Relaxed structures from a DFT study of the reaction N-H* + HfCl4 → N-HfCl3* + HCl (first ligand exchange) on AlN(10-10), with one NH2 on each top Al and one H on each top N

They can include metastable forms and reference structures, such as a clean host or a free molecule. Learned potentials proposed many of the starting structures, and made any amorphous part.

A slab (Al48Cl3H35HfN60), relaxed in r2SCAN+rVV10 with the first 72 atoms held:
147
Lattice="10.556 0 0 -4.6852 8.7729 0 0 0 30" pbc="T T F"
H 1.182 0.505 6
H 3.919 1.971 6
H 6.657 3.428 6
H -1.161 4.895 6
H 1.577 6.352 6
H 4.315 7.818 6
H 2.739 0.37 6.476
H 5.476 1.83 6.475
H 8.215 3.294 6.476
H 0.396 4.754 6.476
H 3.135 6.218 6.476
H 5.872 7.679 6.476
N 1.778 0.233 6.77
N 4.515 1.695 6.77
N 7.253 3.156 6.771
N -0.566 4.62 6.77
N 2.173 6.081 6.771
N 4.91 7.544 6.77
H 8.093 1.277 7.665
H 0.274 2.738 7.665
H 3.012 4.201 7.665
H 5.75 5.662 7.665
H -2.068 7.125 7.665
H 0.67 8.586 7.665
Al 1.391 0.721 8.49
Al 4.128 2.183 8.49
Al 6.866 3.645 8.49
Al -0.952 5.107 8.49
Al 1.786 6.569 8.49
Al 4.524 8.031 8.49
N 8.298 0.921 8.607
N 0.48 2.384 8.607
N 3.218 3.846 8.607
N 5.956 5.308 8.607
N -1.863 6.77 8.607
N 0.875 8.232 8.607
N 3.023 0.95 9.423
N 5.761 2.412 9.423
N -2.057 3.875 9.423
N 0.681 5.337 9.423
N 3.418 6.799 9.423
N -4.4 8.261 9.423
Al 6.633 0.752 9.457
Al 9.371 2.214 9.457
Al 1.553 3.676 9.457
Al 4.29 5.138 9.457
Al 7.028 6.6 9.457
Al -0.79 8.062 9.457
Al 0.003 0.001 11.213
N 6.924 0.212 11.232
Al 2.741 1.463 11.213
N -0.894 1.674 11.232
Al 5.479 2.925 11.213
N 1.843 3.136 11.232
Al -2.339 4.387 11.213
N 4.581 4.598 11.232
Al 0.398 5.849 11.213
N -3.237 6.06 11.232
Al 3.136 7.311 11.213
N -0.499 7.522 11.232
Al 5.278 0.001 12.131
N 1.648 0.213 12.116
Al 8.016 1.463 12.131
N 4.386 1.676 12.116
Al 0.198 2.925 12.131
N 7.124 3.138 12.116
Al 2.936 4.387 12.131
N -0.694 4.6 12.116
Al 5.673 5.849 12.131
N 2.043 6.062 12.116
Al -2.145 7.311 12.131
N 4.781 7.524 12.116
Al 1.369 0.732 13.907
N 8.296 0.945 13.913
Al 4.108 2.196 13.905
N 0.475 2.406 13.919
Al 6.846 3.658 13.909
N 3.214 3.869 13.919
Al -0.974 5.118 13.907
N 5.952 5.33 13.923
Al 1.767 6.578 13.907
N -1.869 6.791 13.92
Al 4.503 8.042 13.905
N 0.871 8.252 13.918
Al 6.652 0.735 14.81
N 3.021 0.942 14.804
Al -1.173 2.195 14.819
N 5.752 2.406 14.807
Al 1.569 3.655 14.821
N -2.064 3.873 14.814
Al 4.306 5.114 14.829
N 0.671 5.33 14.806
Al -3.513 6.578 14.825
N 3.414 6.789 14.803
Al -0.775 8.04 14.814
N -4.407 8.252 14.805
Al -0.015 0.028 16.579
N 6.935 0.219 16.587
Al 2.725 1.491 16.576
N 9.655 1.676 16.6
Al 5.469 2.948 16.588
N 1.848 3.139 16.605
Al 8.201 4.403 16.599
N 4.584 4.596 16.618
Al 0.39 5.859 16.585
N -3.229 6.068 16.624
Al 3.127 7.331 16.577
N -0.502 7.517 16.611
N 1.656 0.204 17.418
N 4.396 1.647 17.431
N 7.13 3.111 17.435
N -0.686 4.58 17.446
N 2.057 6.038 17.419
N 4.793 7.506 17.429
Al 8.03 1.449 17.547
Al 0.213 2.89 17.538
Al -2.142 7.325 17.509
Al 0.624 8.748 17.497
Al 2.947 4.367 17.561
Al 5.686 5.827 17.561
H 1.423 0.604 18.345
H 4.241 1.889 18.413
H 6.93 3.512 18.367
H -0.751 4.825 18.44
H 1.858 6.387 18.364
H 4.57 7.813 18.382
N 0.504 2.273 19.222
N 0.976 8.245 19.218
N 8.28 0.914 19.276
N 3.157 4.063 19.332
N 5.976 5.238 19.258
N -1.977 7.045 19.384
H 1.954 8.475 19.454
H 9.228 0.841 19.624
H 1.359 2.618 19.645
H 5.121 4.839 19.646
H -2.133 6.07 19.63
H 3.492 3.242 19.819
H -2.754 7.561 19.797
H -0.216 2.411 19.92
H 7.729 1.306 20.031
H 2.561 4.561 19.983
H 6.392 5.791 19.992
Hf -0.172 7.713 20.699
Cl 0.045 5.286 20.828
Cl 3.078 0.853 21.023
Cl 1.2 8.102 22.573

A slab (Al48Cl3H35HfN60), relaxed in r2SCAN+rVV10 with the first 72 atoms held:
147
Lattice="10.556 0 0 -4.6852 8.7729 0 0 0 30" pbc="T T F"
H 1.182 0.505 6
H 3.92 1.971 6
H 6.657 3.428 6
H -1.161 4.895 6
H 1.577 6.352 6
H 4.315 7.818 6
H 2.739 0.37 6.476
H 5.476 1.83 6.475
H 8.215 3.294 6.476
H 0.396 4.754 6.476
H 3.135 6.218 6.476
H 5.872 7.679 6.476
N 1.778 0.233 6.77
N 4.515 1.695 6.77
N 7.253 3.156 6.77
N -0.566 4.62 6.77
N 2.173 6.081 6.771
N 4.91 7.544 6.77
H 8.093 1.277 7.665
H 0.274 2.738 7.665
H 3.012 4.201 7.665
H 5.75 5.662 7.665
H -2.068 7.125 7.665
H 0.67 8.586 7.665
Al 1.391 0.721 8.49
Al 4.128 2.183 8.49
Al 6.866 3.645 8.49
Al -0.952 5.107 8.49
Al 1.786 6.569 8.49
Al 4.524 8.031 8.49
N 8.298 0.921 8.608
N 0.48 2.384 8.607
N 3.218 3.846 8.607
N 5.956 5.308 8.607
N -1.863 6.77 8.607
N 0.875 8.232 8.607
N 3.023 0.95 9.423
N 5.761 2.412 9.423
N -2.057 3.875 9.423
N 0.681 5.337 9.423
N 3.418 6.799 9.423
N -4.4 8.261 9.423
Al 6.633 0.752 9.457
Al 9.371 2.214 9.457
Al 1.553 3.676 9.457
Al 4.29 5.138 9.457
Al 7.028 6.6 9.457
Al -0.79 8.062 9.457
Al 0.003 0.001 11.213
N 6.924 0.212 11.232
Al 2.741 1.463 11.213
N -0.894 1.674 11.232
Al 5.479 2.925 11.213
N 1.844 3.136 11.232
Al -2.339 4.387 11.213
N 4.581 4.598 11.232
Al 0.398 5.849 11.213
N -3.237 6.06 11.232
Al 3.136 7.311 11.213
N -0.499 7.522 11.232
Al 5.278 0.001 12.131
N 1.648 0.214 12.116
Al 8.016 1.463 12.131
N 4.386 1.676 12.116
Al 0.198 2.925 12.131
N 7.124 3.138 12.116
Al 2.936 4.387 12.131
N -0.694 4.6 12.116
Al 5.673 5.849 12.131
N 2.043 6.062 12.116
Al -2.145 7.311 12.131
N 4.781 7.524 12.116
Al 1.369 0.732 13.907
N 8.296 0.945 13.913
Al 4.108 2.196 13.905
N 0.475 2.406 13.919
Al 6.846 3.658 13.909
N 3.214 3.869 13.919
Al -0.974 5.118 13.907
N 5.952 5.33 13.923
Al 1.767 6.578 13.907
N -1.869 6.791 13.92
Al 4.503 8.042 13.905
N 0.871 8.252 13.919
Al 6.652 0.735 14.81
N 3.021 0.942 14.804
Al -1.173 2.195 14.819
N 5.752 2.406 14.807
Al 1.569 3.656 14.821
N -2.064 3.873 14.814
Al 4.306 5.114 14.829
N 0.671 5.33 14.807
Al -3.514 6.578 14.825
N 3.414 6.79 14.803
Al -0.775 8.04 14.814
N -4.407 8.252 14.806
Al -0.015 0.028 16.58
N 6.935 0.219 16.587
Al 2.725 1.491 16.576
N 9.655 1.676 16.6
Al 5.469 2.948 16.587
N 1.848 3.139 16.605
Al 8.201 4.403 16.599
N 4.584 4.597 16.619
Al 0.39 5.859 16.586
N -3.229 6.068 16.625
Al 3.127 7.332 16.578
N -0.502 7.517 16.612
N 1.656 0.204 17.418
N 4.396 1.647 17.431
N 7.13 3.111 17.434
N -0.685 4.58 17.446
N 2.057 6.038 17.42
N 4.793 7.506 17.43
Al 8.03 1.45 17.546
Al 0.214 2.889 17.538
Al -2.142 7.325 17.509
Al 0.624 8.748 17.497
Al 2.946 4.367 17.562
Al 5.686 5.826 17.562
H 1.423 0.607 18.345
H 4.241 1.889 18.413
H 6.928 3.512 18.366
H -0.75 4.825 18.44
H 1.858 6.388 18.365
H 4.574 7.808 18.385
N 0.505 2.27 19.221
N 0.975 8.246 19.218
N 8.267 0.925 19.28
N 3.156 4.062 19.333
N 5.976 5.231 19.257
N -1.977 7.045 19.384
H 1.949 8.489 19.455
H 9.21 0.826 19.635
H 1.354 2.622 19.65
H 5.12 4.835 19.647
H -2.129 6.069 19.631
H 3.486 3.24 19.82
H -2.756 7.559 19.797
H -0.221 2.393 19.915
H 7.723 1.339 20.029
H 2.562 4.564 19.984
H 6.402 5.775 19.992
Hf -0.173 7.714 20.7
Cl 0.045 5.286 20.828
Cl 3.076 0.853 21.026
Cl 1.202 8.1 22.572

A slab (Al48Cl3H35HfN60), relaxed in r2SCAN+rVV10 with the first 72 atoms held:
147
Lattice="10.556 0 0 -4.6852 8.7729 0 0 0 30" pbc="T T F"
H 1.182 0.505 6
H 3.92 1.971 6
H 6.657 3.428 6
H -1.161 4.895 6
H 1.577 6.352 6
H 4.315 7.818 6
H 2.739 0.37 6.476
H 5.476 1.83 6.475
H 8.215 3.294 6.476
H 0.396 4.754 6.476
H 3.135 6.218 6.476
H 5.872 7.679 6.476
N 1.778 0.233 6.77
N 4.515 1.695 6.77
N 7.253 3.156 6.77
N -0.566 4.62 6.77
N 2.173 6.081 6.771
N 4.91 7.544 6.77
H 8.093 1.277 7.665
H 0.274 2.738 7.665
H 3.012 4.201 7.665
H 5.75 5.662 7.665
H -2.068 7.125 7.665
H 0.67 8.586 7.665
Al 1.391 0.721 8.49
Al 4.128 2.183 8.49
Al 6.866 3.645 8.49
Al -0.952 5.107 8.49
Al 1.786 6.569 8.49
Al 4.524 8.031 8.49
N 8.298 0.921 8.608
N 0.48 2.384 8.607
N 3.218 3.846 8.607
N 5.956 5.308 8.607
N -1.863 6.77 8.607
N 0.875 8.232 8.607
N 3.023 0.95 9.423
N 5.761 2.412 9.423
N -2.057 3.875 9.423
N 0.681 5.337 9.423
N 3.418 6.799 9.423
N -4.4 8.261 9.423
Al 6.633 0.752 9.457
Al 9.371 2.214 9.457
Al 1.553 3.676 9.457
Al 4.29 5.138 9.457
Al 7.028 6.6 9.457
Al -0.79 8.062 9.457
Al 0.003 0.001 11.213
N 6.924 0.212 11.232
Al 2.741 1.463 11.213
N -0.894 1.674 11.232
Al 5.479 2.925 11.213
N 1.844 3.136 11.232
Al -2.339 4.387 11.213
N 4.581 4.598 11.232
Al 0.398 5.849 11.213
N -3.237 6.06 11.232
Al 3.136 7.311 11.213
N -0.499 7.522 11.232
Al 5.278 0.001 12.131
N 1.648 0.214 12.116
Al 8.016 1.463 12.131
N 4.386 1.676 12.116
Al 0.198 2.925 12.131
N 7.124 3.138 12.116
Al 2.936 4.387 12.131
N -0.694 4.6 12.116
Al 5.673 5.849 12.131
N 2.043 6.062 12.116
Al -2.145 7.311 12.131
N 4.781 7.524 12.116
Al 1.37 0.731 13.906
N 8.296 0.945 13.915
Al 4.108 2.196 13.905
N 0.475 2.406 13.918
Al 6.846 3.658 13.909
N 3.215 3.87 13.919
Al -0.974 5.117 13.907
N 5.953 5.33 13.921
Al 1.765 6.579 13.907
N -1.869 6.79 13.92
Al 4.503 8.042 13.905
N 0.871 8.254 13.919
Al 6.65 0.734 14.815
N 3.018 0.941 14.8
Al -1.17 2.194 14.82
N 5.755 2.408 14.806
Al 1.569 3.656 14.82
N -2.064 3.871 14.819
Al 4.307 5.118 14.826
N 0.669 5.329 14.806
Al -3.512 6.576 14.825
N 3.412 6.792 14.803
Al -0.774 8.04 14.816
N -4.407 8.25 14.805
Al 10.538 0.024 16.577
N 6.931 0.221 16.596
Al 2.733 1.491 16.575
N -0.897 1.678 16.603
Al 5.453 2.946 16.584
N 1.852 3.14 16.6
Al -2.347 4.406 16.6
N 4.593 4.607 16.614
Al 0.388 5.862 16.585
N -3.225 6.062 16.625
Al 3.12 7.332 16.579
N -0.502 7.518 16.61
N 1.654 0.201 17.414
N 4.397 1.645 17.427
N 7.122 3.119 17.437
N 2.052 6.036 17.412
N 4.786 7.506 17.431
Al 8.033 1.441 17.541
Al 0.23 2.886 17.541
N -0.681 4.571 17.456
Al -2.138 7.322 17.514
Al 0.613 8.757 17.519
Al 2.952 4.368 17.553
Al 5.688 5.841 17.56
H 1.428 0.558 18.354
H 4.176 2.007 18.369
H 6.95 3.381 18.409
H -0.734 4.835 18.446
H 1.862 6.363 18.366
H 4.572 7.867 18.37
N 0.56 2.303 19.23
N 3.301 3.845 19.25
N 0.959 8.239 19.235
N 8.347 0.956 19.267
N 5.953 5.556 19.331
N -1.914 7.053 19.373
H 1.936 8.412 19.489
H 9.301 1.068 19.598
H 1.517 2.313 19.567
H 4.18 4.17 19.636
H -2.05 6.071 19.598
H 6.541 4.904 19.827
H -2.738 7.49 19.787
H 7.734 1.168 20.043
H -0.004 2.63 20.005
H 2.607 3.906 19.983
H 5.359 6.001 20.018
Hf -0.163 7.691 20.749
Cl 0.013 5.259 20.89
Cl 3.009 0.707 21.244
Cl 1.343 8.069 22.531
